Relaxed surfaces of V2W3O12 (Cmm2)

Miller indices refer to the conventional cell with roughly a = 6.6 Å, b = 6.6 Å, c = 8.9 Å. A slab's termination, or an adsorbate's site, needn't be the most stable one. Unless it was free, the lattice is the bulk crystal's, which may come from another functional.

A (010) slab with O added as an adsorbate (73 O, 12 V and 18 W atoms, net moment 1.9 μB), relaxed in r2SCAN with the first 64 atoms held:
103
Lattice="6.5519 0 0 0 17.6993 0 0 0 24.1214" pbc="T T F"
O 0 4.405 6.03
O 0 13.255 6.029
O 0 1.401 6.178
O 0 7.305 6.151
O 0 10.251 6.177
O 0 16.155 6.151
W 0 5.808 7.139
W 0 14.657 7.139
O 1.946 6.093 7.313
O 4.606 6.093 7.313
O 1.946 14.943 7.312
O 4.606 14.943 7.312
O 1.909 2.668 7.373
O 4.643 2.668 7.373
V 0 8.808 7.43
O 2.054 8.755 7.363
O 4.498 8.755 7.363
O 1.909 11.518 7.372
O 4.643 11.518 7.372
O 2.054 17.604 7.363
O 4.498 17.604 7.363
V 0 17.657 7.43
W 0 2.758 7.452
W 0 11.608 7.451
V 3.276 1.58 7.63
V 3.276 10.43 7.629
W 3.276 7.308 7.709
W 3.276 16.157 7.709
O 0 4.395 8.496
O 0 13.244 8.495
O 0 1.488 8.807
O 0 7.245 8.822
O 0 10.338 8.807
O 0 16.094 8.822
O 3.276 1.386 9.411
O 3.276 4.365 9.378
O 3.276 10.236 9.411
O 3.276 13.215 9.378
O 3.276 7.325 9.499
O 3.276 16.174 9.499
V 3.276 0.095 10.811
V 0 1.528 10.811
O 1.457 2.667 10.811
O 5.095 2.667 10.811
W 3.276 2.976 10.811
W 3.276 5.555 10.811
O 1.449 6.021 10.811
O 5.103 6.021 10.811
W 0 7.295 10.811
O 1.244 8.732 10.811
O 5.307 8.732 10.811
V 3.276 8.946 10.811
V 0 10.378 10.811
O 1.457 11.517 10.811
O 5.095 11.517 10.811
W 3.276 11.825 10.811
W 3.276 14.404 10.811
O 1.449 14.87 10.811
O 5.103 14.87 10.811
W 0 16.145 10.811
O 1.244 17.581 10.811
O 5.307 17.581 10.811
O 3.276 4.365 12.243
O 3.276 13.215 12.243
O 3.276 7.326 12.1
O 3.276 10.108 12.097
O 3.276 16.177 12.125
O 3.276 1.385 12.21
O 0 1.489 12.813
O 0 7.256 12.755
O 0 10.292 12.788
O 0 16.114 12.793
O 0 4.4 13.123
O 0 13.269 13.118
W 3.276 7.32 13.896
W 3.276 16.16 13.915
V 3.276 1.581 13.99
W 0 11.608 14.083
O 1.909 2.672 14.24
O 4.643 2.672 14.24
W 0 2.751 14.177
O 2.053 8.746 14.244
O 4.499 8.746 14.244
V 0 8.819 14.213
O 1.892 11.539 14.171
O 4.659 11.539 14.171
V 0 17.653 14.181
O 1.94 6.096 14.281
O 4.612 6.096 14.281
O 1.946 14.952 14.312
O 4.606 14.952 14.312
O 2.055 17.612 14.261
O 4.496 17.612 14.261
W 0 5.79 14.479
V 3.276 10.44 14.53
W 0 14.663 14.502
O 0 1.408 15.445
O 0 7.308 15.442
O 0 10.272 15.402
O 0 16.169 15.474
O 0 4.402 15.599
O 0 13.274 15.596
O 3.276 10.375 16.089

A (010) slab with CO added as an adsorbate (1 C, 73 O, 12 V and 18 W atoms), relaxed in r2SCAN with the first 64 atoms held:
104
Lattice="6.5519 0 0 0 17.6993 0 0 0 24.1214" pbc="T T F"
O 0 4.405 6.03
O 0 13.255 6.029
O 0 1.401 6.178
O 0 7.305 6.151
O 0 10.251 6.177
O 0 16.155 6.151
W 0 5.808 7.139
W 0 14.657 7.139
O 1.946 6.093 7.313
O 4.606 6.093 7.313
O 1.946 14.943 7.312
O 4.606 14.943 7.312
O 1.909 2.668 7.373
O 4.643 2.668 7.373
V 0 8.808 7.43
O 2.054 8.755 7.363
O 4.498 8.755 7.363
O 1.909 11.518 7.372
O 4.643 11.518 7.372
O 2.054 17.604 7.363
O 4.498 17.604 7.363
V 0 17.657 7.43
W 0 2.758 7.452
W 0 11.608 7.451
V 3.276 1.58 7.63
V 3.276 10.43 7.629
W 3.276 7.308 7.709
W 3.276 16.157 7.709
O 0 4.395 8.496
O 0 13.244 8.495
O 0 1.488 8.807
O 0 7.245 8.822
O 0 10.338 8.807
O 0 16.094 8.822
O 3.276 1.386 9.411
O 3.276 4.365 9.378
O 3.276 10.236 9.411
O 3.276 13.215 9.378
O 3.276 7.325 9.499
O 3.276 16.174 9.499
V 3.276 0.095 10.811
V 0 1.528 10.811
O 1.457 2.667 10.811
O 5.095 2.667 10.811
W 3.276 2.976 10.811
W 3.276 5.555 10.811
O 1.449 6.021 10.811
O 5.103 6.021 10.811
W 0 7.295 10.811
O 1.244 8.732 10.811
O 5.307 8.732 10.811
V 3.276 8.946 10.811
V 0 10.378 10.811
O 1.457 11.517 10.811
O 5.095 11.517 10.811
W 3.276 11.825 10.811
W 3.276 14.404 10.811
O 1.449 14.87 10.811
O 5.103 14.87 10.811
W 0 16.145 10.811
O 1.244 17.581 10.811
O 5.307 17.581 10.811
O 3.276 4.365 12.243
O 3.276 13.215 12.243
O 3.279 7.333 12.141
O 3.276 16.173 12.123
O 3.277 1.386 12.211
O 3.278 10.241 12.202
O 0.002 1.478 12.815
O 0.003 7.245 12.783
O 0.002 10.342 12.81
O 0 16.091 12.803
O 0.004 4.363 13.095
O 6.548 13.239 13.128
W 3.274 16.15 13.912
V 3.285 1.571 13.992
W 3.278 7.298 13.957
V 3.284 10.433 13.979
W 0.01 2.743 14.181
O 1.93 6.056 14.23
O 4.63 6.058 14.235
V 0.001 8.802 14.178
O 2.045 8.767 14.224
O 4.515 8.767 14.226
W 0.008 11.604 14.169
V 0 17.645 14.184
O 1.912 2.658 14.256
O 4.645 2.657 14.257
O 1.911 11.52 14.251
O 4.645 11.516 14.256
O 1.945 14.935 14.307
O 4.605 14.937 14.312
O 2.058 17.597 14.262
O 4.501 17.596 14.256
W 0.003 5.781 14.431
W 6.55 14.652 14.485
O 0 1.386 15.448
O 0.009 7.275 15.446
O 0.003 10.239 15.44
O 0.002 16.148 15.474
O 0.005 4.386 15.565
O 0.002 13.25 15.595
C 3.279 7.325 16.362
O 3.281 7.369 17.482

A (010) slab (72 O, 12 V and 18 W atoms), relaxed in r2SCAN with the first 64 atoms held:
102
Lattice="6.5519 0 0 0 17.6993 0 0 0 24.1214" pbc="T T F"
O 0 4.405 6.03
O 0 13.255 6.029
O 0 1.401 6.178
O 0 7.305 6.151
O 0 10.251 6.177
O 0 16.155 6.151
W 0 5.808 7.139
W 0 14.657 7.139
O 1.946 6.093 7.313
O 4.606 6.093 7.313
O 1.946 14.943 7.312
O 4.606 14.943 7.312
O 1.909 2.668 7.373
O 4.643 2.668 7.373
V 0 8.808 7.43
O 2.054 8.755 7.363
O 4.498 8.755 7.363
O 1.909 11.518 7.372
O 4.643 11.518 7.372
O 2.054 17.604 7.363
O 4.498 17.604 7.363
V 0 17.657 7.43
W 0 2.758 7.452
W 0 11.608 7.451
V 3.276 1.58 7.63
V 3.276 10.43 7.629
W 3.276 7.308 7.709
W 3.276 16.157 7.709
O 0 4.395 8.496
O 0 13.244 8.495
O 0 1.488 8.807
O 0 7.245 8.822
O 0 10.338 8.807
O 0 16.094 8.822
O 3.276 1.386 9.411
O 3.276 4.365 9.378
O 3.276 10.236 9.411
O 3.276 13.215 9.378
O 3.276 7.325 9.499
O 3.276 16.174 9.499
V 3.276 0.095 10.811
V 0 1.528 10.811
O 1.457 2.667 10.811
O 5.095 2.667 10.811
W 3.276 2.976 10.811
W 3.276 5.555 10.811
O 1.449 6.021 10.811
O 5.103 6.021 10.811
W 0 7.295 10.811
O 1.244 8.732 10.811
O 5.307 8.732 10.811
V 3.276 8.946 10.811
V 0 10.378 10.811
O 1.457 11.517 10.811
O 5.095 11.517 10.811
W 3.276 11.825 10.811
W 3.276 14.404 10.811
O 1.449 14.87 10.811
O 5.103 14.87 10.811
W 0 16.145 10.811
O 1.244 17.581 10.811
O 5.307 17.581 10.811
O 3.276 4.365 12.243
O 3.276 13.215 12.243
O 3.276 7.324 12.122
O 3.275 16.174 12.123
O 3.277 1.386 12.211
O 3.277 10.237 12.211
O 0.002 1.489 12.814
O -0.001 7.243 12.796
O 0.001 10.337 12.814
O 0 16.094 12.801
O 6.547 4.395 13.125
O 6.547 13.241 13.127
W 3.274 7.305 13.912
W 3.275 16.156 13.913
V 3.281 1.579 13.993
V 3.281 10.427 13.993
W 0.007 2.754 14.176
V 6.551 8.808 14.192
W 0.007 11.605 14.169
V 0 17.652 14.187
O 1.909 2.67 14.251
O 4.643 2.663 14.252
O 1.944 6.09 14.304
O 4.604 6.091 14.309
O 2.056 8.753 14.258
O 4.498 8.752 14.255
O 1.909 11.518 14.251
O 4.645 11.512 14.254
O 1.945 14.941 14.307
O 4.605 14.942 14.311
O 2.055 17.603 14.262
O 4.499 17.602 14.257
W 6.55 5.801 14.481
W 6.551 14.655 14.484
O 6.55 1.398 15.445
O 6.551 10.245 15.444
O 0 7.302 15.463
O 0 16.152 15.472
O 0.001 4.4 15.593
O 0.002 13.254 15.594
